Relaxed structures: Pm-3m Mg3NF3(100) on Fm-3m CaSe(100)

1 cell of Mg3NF3(100) on 1 of CaSe(100), with [001] along [011]; the film is strained by +0.1% and +0.1% in the plane and +0.2% along its normal. The learned potential PET-MAD placed the film on the substrate, for up to three pairs of terminations. DFT then relaxed up to 6 Å on each side of the interface, with the rest of the substrate held and the rest of the film rigid, and the same atoms of each slab alone.

The interface (7 Ca, 15 F, 15 Mg, 5 N and 7 Se atoms), relaxed in r2SCAN+rVV10:
49
Lattice="4.1864 0 0 0 4.1864 0 0 0 53.76" pbc="T T F"
Se 2.094 2.092 7.224
Ca 0.001 4.185 7.336
Ca 2.094 2.093 10.189
Se 4.185 4.186 10.23
Ca 0 0 13.168
Se 2.093 2.093 13.168
Se 0 0 16.128
Ca 2.093 2.093 16.128
Ca 0 0 19.088
Se 2.093 2.093 19.088
Se 0.002 0.002 22.042
Ca 2.095 2.095 22.033
Ca 0.003 0.003 25.002
Se 2.096 2.096 25.006
N 0.004 0.004 27.562
Mg 2.097 0.004 27.675
Mg 0.003 2.097 27.675
F 2.097 2.097 28.005
Mg 0.004 0.004 29.757
F 2.097 0.004 29.766
F 0.004 2.098 29.766
N 0.004 0.005 31.857
Mg 2.098 0.005 31.857
Mg 0.004 2.098 31.857
F 2.098 2.098 31.864
Mg 0.004 0.005 33.958
F 2.097 0.005 33.958
F 0.004 2.098 33.958
N 0.004 0.005 36.052
Mg 2.097 0.005 36.052
Mg 0.004 2.098 36.052
F 2.097 2.098 36.052
Mg 0.004 0.005 38.146
F 2.097 0.005 38.146
F 0.004 2.098 38.146
N 0.004 0.005 40.24
Mg 2.097 0.005 40.24
Mg 0.004 2.098 40.24
F 2.097 2.098 40.24
Mg 0.003 0.004 42.335
F 2.095 0.004 42.335
F 4.186 2.097 42.334
N 0.001 0.003 44.425
F 2.094 2.096 44.413
Mg 2.094 0.002 44.451
Mg 4.186 2.096 44.452
Mg 0.001 0.001 46.477
F 2.092 0.002 46.546
F 4.185 2.097 46.547

The strained slab of Pm-3m Mg3NF3(100) alone (15 F, 15 Mg and 5 N atoms), relaxed in r2SCAN+rVV10:
35
Lattice="4.1864 0 0 0 4.1864 0 0 0 33.6" pbc="T T F"
F 2.099 2.1 7.26
N 0.006 0.006 7.482
Mg 2.099 0.006 7.456
Mg 0.006 2.1 7.456
Mg 0.006 0.007 9.575
F 2.099 0.007 9.568
F 0.006 2.1 9.568
N 0.007 0.007 11.674
Mg 2.1 0.007 11.675
Mg 0.007 2.1 11.675
F 2.1 2.1 11.671
Mg 0.008 0.008 13.774
F 2.101 0.008 13.774
F 0.008 2.101 13.774
N 0.008 0.008 15.869
Mg 2.101 0.008 15.869
Mg 0.008 2.101 15.869
F 2.101 2.101 15.869
Mg 0.008 0.008 17.963
F 2.101 0.008 17.963
F 0.008 2.101 17.963
N 0.008 0.008 20.057
Mg 2.101 0.008 20.057
Mg 0.008 2.101 20.057
F 2.101 2.101 20.057
Mg 0.006 0.007 22.152
F 2.099 0.007 22.151
F 0.003 2.1 22.151
N 0.004 0.005 24.241
F 2.098 2.099 24.23
Mg 2.098 0.005 24.268
Mg 0.003 2.099 24.268
Mg 0.004 0.004 26.294
F 2.096 0.004 26.363
F 0.003 2.099 26.363

The interface (7 Ca, 15 F, 15 Mg, 5 N and 7 Se atoms), relaxed in r2SCAN+rVV10:
49
Lattice="4.1864 0 0 0 4.1864 0 0 0 53.76" pbc="T T F"
Se 2.094 2.092 7.183
Ca 0.001 4.185 7.295
Ca 2.094 2.093 10.148
Se 4.185 4.186 10.189
Ca 0 0 13.127
Se 2.093 2.093 13.127
Se 0 0 16.087
Ca 2.093 2.093 16.087
Ca 0 0 19.047
Se 2.093 2.093 19.047
Ca 2.09 2.09 21.973
Se 4.183 4.184 22.034
Se 2.086 2.089 24.853
Ca 4.183 4.184 25.08
F 4.16 2.075 27.442
F 2.06 4.172 27.442
Mg 2.066 2.079 27.472
Mg 4.16 2.076 29.545
Mg 2.065 4.171 29.546
N 2.067 2.078 29.553
F 4.158 4.17 29.55
Mg 2.066 2.078 31.65
F 4.159 2.078 31.648
F 2.067 4.171 31.648
N 2.066 2.078 33.749
Mg 4.159 2.078 33.749
Mg 2.066 4.171 33.749
F 4.159 4.171 33.749
Mg 2.066 2.078 35.843
F 4.159 2.078 35.843
F 2.066 4.171 35.843
N 2.066 2.078 37.937
Mg 4.159 2.078 37.937
Mg 2.066 4.171 37.937
F 4.159 4.171 37.937
Mg 2.066 2.078 40.031
F 4.159 2.078 40.031
F 2.066 4.171 40.031
N 2.065 2.076 42.125
Mg 4.158 2.076 42.132
Mg 2.066 4.17 42.133
F 4.158 4.171 42.121
Mg 2.062 2.074 44.232
F 4.156 2.075 44.225
F 2.06 4.168 44.225
N 2.06 2.074 46.323
Mg 4.154 2.075 46.361
Mg 2.06 4.167 46.36
F 4.154 4.168 46.569

The strained slab of Pm-3m Mg3NF3(100) alone (15 F, 15 Mg and 5 N atoms), relaxed in r2SCAN+rVV10:
35
Lattice="4.1864 0 0 0 4.1864 0 0 0 33.6" pbc="T T F"
F 4.156 2.076 7.219
F 2.062 4.169 7.219
Mg 2.063 2.076 7.316
Mg 4.157 2.076 9.335
Mg 2.063 4.169 9.335
N 2.063 2.076 9.354
F 4.157 4.169 9.359
Mg 2.064 2.076 11.448
F 4.157 2.076 11.441
F 2.064 4.17 11.441
N 2.065 2.077 13.543
Mg 4.158 2.077 13.543
Mg 2.065 4.17 13.543
F 4.158 4.17 13.543
Mg 2.065 2.077 15.637
F 4.158 2.077 15.637
F 2.065 4.17 15.637
N 2.065 2.077 17.731
Mg 4.158 2.077 17.731
Mg 2.065 4.17 17.731
F 4.158 4.17 17.731
Mg 2.065 2.077 19.826
F 4.158 2.077 19.826
F 2.065 4.17 19.826
N 2.065 2.075 21.919
Mg 4.158 2.076 21.926
Mg 2.065 4.169 21.927
F 4.158 4.17 21.915
Mg 2.062 2.074 24.026
F 4.156 2.074 24.02
F 2.06 4.167 24.02
N 2.06 2.074 26.118
Mg 4.154 2.074 26.156
Mg 2.06 4.167 26.154
F 4.154 4.168 26.363
